Relaxed structures: amorphous Ti0.8Nb0.2O2.1 on 4H-SiC

The learned potential PET-MAD made the insulator by melting and quenching. DFT then relaxed each cell, the stacks only partly.

A periodic stack with two interfaces, and hydrogen caps where the channel is cut (C120H24Nb6O75Si120Ti24), relaxed in r2SCAN:
369
Lattice="9.2284 5.328 0 -9.2284 5.328 0 0 0 44.0962" pbc="T T T"
Si 1.521 2.619 -0.004
Si -1.548 2.673 0.03
Si -6.151 5.347 0.013
Si -0.002 5.338 0.026
Si 3.062 5.347 -0.002
Si 6.147 5.346 0.018
Si -3.093 5.354 0.023
Si -4.624 7.971 0.007
Si -1.514 8.003 0.005
Si 1.54 7.968 0.055
Si -0.004 10.637 0.054
C -0.023 1.765 0.637
C -4.617 4.438 0.589
C 1.531 4.42 0.587
C 4.602 4.435 0.589
C 7.679 4.443 0.631
C -1.55 4.459 0.632
C -3.064 7.119 0.62
C 3.085 7.111 0.648
C 1.549 9.759 0.632
C -3.07 1.784 0.653
C 3.068 1.779 0.659
C 0 7.098 0.665
Si -3.074 1.777 2.522
Si -0.007 1.772 2.522
Si 3.074 1.778 2.524
Si -7.685 4.437 2.521
Si -4.615 4.437 2.504
Si -1.542 4.445 2.522
Si 1.538 4.434 2.502
Si 4.61 4.437 2.5
Si 7.687 4.441 2.519
Si -3.071 7.106 2.514
Si -0.001 7.1 2.531
Si 3.08 7.106 2.521
C -1.538 0.888 3.142
C 1.538 0.888 3.142
C -6.152 3.552 3.142
C -3.076 3.552 3.142
C 0 3.552 3.142
C 3.076 3.552 3.142
C 6.152 3.552 3.142
C -4.614 6.216 3.142
C -1.538 6.216 3.142
C 1.538 6.216 3.142
C 4.614 6.216 3.142
C 0 8.88 3.142
Si -1.538 0.888 5.036
Si 1.538 0.888 5.036
Si -6.152 3.552 5.036
Si -3.076 3.552 5.036
Si 0 3.552 5.036
Si 3.076 3.552 5.036
Si 6.152 3.552 5.036
Si -4.614 6.216 5.036
Si -1.538 6.216 5.036
Si 1.538 6.216 5.036
Si 4.614 6.216 5.036
Si 0 8.88 5.036
C -3.076 1.776 5.666
C 0 1.776 5.666
C 3.076 1.776 5.666
C -7.69 4.44 5.666
C -4.614 4.44 5.666
C -1.538 4.44 5.666
C 1.538 4.44 5.666
C 4.614 4.44 5.666
C 7.69 4.44 5.666
C -3.076 7.104 5.666
C 0 7.104 5.666
C 3.076 7.104 5.666
Si -3.076 1.776 7.554
Si 0 1.776 7.554
Si 3.076 1.776 7.554
Si -7.69 4.44 7.554
Si -4.614 4.44 7.554
Si -1.538 4.44 7.554
Si 1.538 4.44 7.554
Si 4.614 4.44 7.554
Si 7.69 4.44 7.554
Si -3.076 7.104 7.554
Si 0 7.104 7.554
Si 3.076 7.104 7.554
C 0 0 8.178
C -4.614 2.664 8.178
C -1.538 2.664 8.178
C 1.538 2.664 8.178
C 4.614 2.664 8.178
C -6.152 5.328 8.178
C -3.076 5.328 8.178
C 0 5.328 8.178
C 3.076 5.328 8.178
C 6.152 5.328 8.178
C -1.538 7.992 8.178
C 1.538 7.992 8.178
Si 0 0 10.071
Si -4.614 2.664 10.071
Si -1.538 2.664 10.071
Si 1.538 2.664 10.071
Si 4.614 2.664 10.071
Si -6.152 5.328 10.071
Si -3.076 5.328 10.071
Si 0 5.328 10.071
Si 3.076 5.328 10.071
Si 6.152 5.328 10.071
Si -1.538 7.992 10.071
Si 1.538 7.992 10.071
C -3.076 1.776 10.702
C 0 1.776 10.702
C 3.076 1.776 10.702
C -7.69 4.44 10.702
C -4.614 4.44 10.702
C -1.538 4.44 10.702
C 1.538 4.44 10.702
C 4.614 4.44 10.702
C 7.69 4.44 10.702
C -3.076 7.104 10.702
C 0 7.104 10.702
C 3.076 7.104 10.702
H -3.076 1.776 11.772
H 0 1.776 11.772
H 3.076 1.776 11.772
H -7.69 4.44 11.772
H -4.614 4.44 11.772
H -1.538 4.44 11.772
H 1.538 4.44 11.772
H 4.614 4.44 11.772
H 7.69 4.44 11.772
H -3.076 7.104 11.772
H 0 7.104 11.772
H 3.076 7.104 11.772
H -3.076 1.776 15.632
H 0 1.776 15.632
H 3.076 1.776 15.632
H -7.69 4.44 15.632
H -4.614 4.44 15.632
H -1.538 4.44 15.632
H 1.538 4.44 15.632
H 4.614 4.44 15.632
H 7.69 4.44 15.632
H -3.076 7.104 15.632
H 0 7.104 15.632
H 3.076 7.104 15.632
C -3.076 1.776 16.702
C 0 1.776 16.702
C 3.076 1.776 16.702
C -7.69 4.44 16.702
C -4.614 4.44 16.702
C -1.538 4.44 16.702
C 1.538 4.44 16.702
C 4.614 4.44 16.702
C 7.69 4.44 16.702
C -3.076 7.104 16.702
C 0 7.104 16.702
C 3.076 7.104 16.702
Si 0 0 17.333
Si -4.614 2.664 17.333
Si -1.538 2.664 17.333
Si 1.538 2.664 17.333
Si 4.614 2.664 17.333
Si -6.152 5.328 17.333
Si -3.076 5.328 17.333
Si 0 5.328 17.333
Si 3.076 5.328 17.333
Si 6.152 5.328 17.333
Si -1.538 7.992 17.333
Si 1.538 7.992 17.333
C 0 0 19.227
C -4.614 2.664 19.227
C -1.538 2.664 19.227
C 1.538 2.664 19.227
C 4.614 2.664 19.227
C -6.152 5.328 19.227
C -3.076 5.328 19.227
C 0 5.328 19.227
C 3.076 5.328 19.227
C 6.152 5.328 19.227
C -1.538 7.992 19.227
C 1.538 7.992 19.227
Si -3.076 1.776 19.85
Si 0 1.776 19.85
Si 3.076 1.776 19.85
Si -7.69 4.44 19.85
Si -4.614 4.44 19.85
Si -1.538 4.44 19.85
Si 1.538 4.44 19.85
Si 4.614 4.44 19.85
Si 7.69 4.44 19.85
Si -3.076 7.104 19.85
Si 0 7.104 19.85
Si 3.076 7.104 19.85
C -3.076 1.776 21.738
C 0 1.776 21.738
C 3.076 1.776 21.738
C -7.69 4.44 21.738
C -4.614 4.44 21.738
C -1.538 4.44 21.738
C 1.538 4.44 21.738
C 4.614 4.44 21.738
C 7.69 4.44 21.738
C -3.076 7.104 21.738
C 0 7.104 21.738
C 3.076 7.104 21.738
Si -1.538 0.888 22.369
Si 1.538 0.888 22.369
Si -6.152 3.552 22.369
Si -3.076 3.552 22.369
Si 0 3.552 22.369
Si 3.076 3.552 22.369
Si 6.152 3.552 22.369
Si -4.614 6.216 22.369
Si -1.538 6.216 22.369
Si 1.538 6.216 22.369
Si 4.614 6.216 22.369
Si 0 8.88 22.369
C -1.538 0.888 24.262
C 1.538 0.888 24.262
C -6.152 3.552 24.262
C -3.076 3.552 24.262
C 0 3.552 24.262
C 3.076 3.552 24.262
C 6.152 3.552 24.262
C -4.614 6.216 24.262
C -1.538 6.216 24.262
C 1.538 6.216 24.262
C 4.614 6.216 24.262
C 0 8.88 24.262
Si 0.003 1.779 24.877
Si -7.695 4.442 24.869
Si -4.606 4.434 24.885
Si -1.536 4.444 24.899
Si 1.534 4.435 24.896
Si 4.617 4.434 24.906
Si 7.689 4.44 24.894
Si -6.152 7.102 24.855
Si -3.075 7.106 24.905
Si -0.001 7.102 24.861
Si 3.082 7.099 24.888
Si 6.144 7.102 24.946
C 0.006 1.787 26.736
C -7.694 4.442 26.746
C -6.151 7.091 26.702
C 0.003 7.103 26.711
C -4.596 4.432 26.762
C 1.532 4.423 26.795
C 4.614 4.42 26.818
C -1.533 4.458 26.791
C -3.067 7.113 26.813
C 3.082 7.088 26.769
C -1.535 9.768 26.777
C 6.132 7.101 26.926
Si -6.138 5.324 27.285
Si 1.533 7.979 27.295
Si -0.003 0.025 27.372
Si 1.557 2.63 27.372
Si -1.504 2.69 27.411
Si -3.074 5.33 27.414
Si 3.066 5.312 27.387
Si 0.011 5.355 27.4
Si -4.642 7.951 27.401
Si -1.499 7.996 27.391
Si 6.161 5.272 27.476
Si 4.55 8.025 27.509
O -6.131 5.326 28.936
O 1.514 7.99 28.94
O -0.039 0.168 28.987
O 1.741 2.452 29.009
O -1.281 2.758 29.016
O -3.107 5.338 29.05
O 3.033 5.258 29.026
O 0.074 5.582 29.017
O -4.851 7.758 29.025
O -1.292 7.965 29.019
O 6.216 5.01 29.115
O 4.198 8.217 29.122
Ti -6.193 6.988 30.054
Ti -0.136 7.053 30.118
Ti 2.664 8.987 30.082
Ti -0.809 1.398 30.164
Ti 2.875 5.102 30.786
Ti -3.069 5.663 30.821
Ti 6.35 4.967 30.945
O -2.604 1.532 30.981
O -6.904 5.324 31.094
O -1.472 6.427 31.211
O 0.847 8.54 31.158
O 0.429 1.73 31.316
O 1.479 6.105 31.346
O 2.984 3.263 31.411
O 8.144 5.002 31.378
O 4.48 5.695 31.361
O -4.57 6.626 31.371
O 3.333 8.195 31.629
O -3.311 4.08 31.662
Ti -4.033 2.426 31.785
Ti -8.437 5.26 32.087
O 5.964 3.528 32.156
Nb 4.352 2.85 32.763
Nb 1.527 7.577 32.857
O 1.453 1.119 33.413
O 5.444 7.249 33.491
O 1.238 9.289 33.467
O -0.035 6.83 33.687
O 2.863 6.683 33.795
O 4.002 4.29 33.907
O -5.259 6.945 34.185
Ti 4.479 6.055 34.467
Ti 1.962 1.609 34.996
O -2.729 6.66 34.962
O 6.237 5.187 35.24
Ti -0.967 6.824 35.205
O 0.62 2.826 35.368
O -4.963 4.428 35.673
O -7.968 5.455 35.806
Nb -4.362 6.189 36.017
O 1.794 8.085 36.006
O 4.187 6.754 36.124
O -0.826 8.484 36.132
O -0.469 5.418 36.219
O -5.925 6.932 36.548
Ti -0.419 3.658 36.567
Ti 3.509 8.347 36.618
Nb 6.909 4.35 36.658
Ti 0.849 9.451 36.814
O -3.52 8.291 37.141
O -2.016 3.147 37.36
O 8.526 5.222 37.614
O -3.44 5.54 37.609
O 0.618 3.43 38.027
O -6.965 4.035 38.05
O -4.702 3.059 38.298
O 6.196 5.111 38.319
O 3.252 3.483 38.477
Ti -3.121 4.04 38.538
Nb 5.02 3.644 39.025
Ti 7.865 5.899 39.327
Nb 1.666 3.063 39.475
Ti -6.071 3.663 39.679
O -1.874 4.413 39.945
O 0.314 1.548 39.984
O -3.734 7.425 39.964
O -2.745 1.593 40.13
O -4.705 4.743 40.192
O -1.177 9.765 40.228
O 0.366 7.213 40.335
O 1.482 4.591 40.403
O 4.64 4.822 40.37
O -6.37 6.963 40.35
O 3.173 7.207 40.356
O 1.622 9.687 40.568
Ti 1.787 6.332 41.22
Ti -4.729 6.441 41.194
Ti 5.15 6.423 41.272
Ti -0.036 8.662 41.3
Ti -7.794 6.098 41.428
Ti -1.585 4.492 41.672
O -3.073 5.384 42.427
O 1.424 2.335 42.484
O -1.552 2.865 42.479
O -0.073 5.347 42.453
O -6.147 5.484 42.461
O 2.978 5.533 42.474
O 6.106 5.469 42.493
O -4.619 7.742 42.486
O 1.436 7.846 42.508
O 4.726 7.841 42.453
O -1.33 8.07 42.48
O 0.134 10.525 42.505
Si 4.629 7.971 44.074
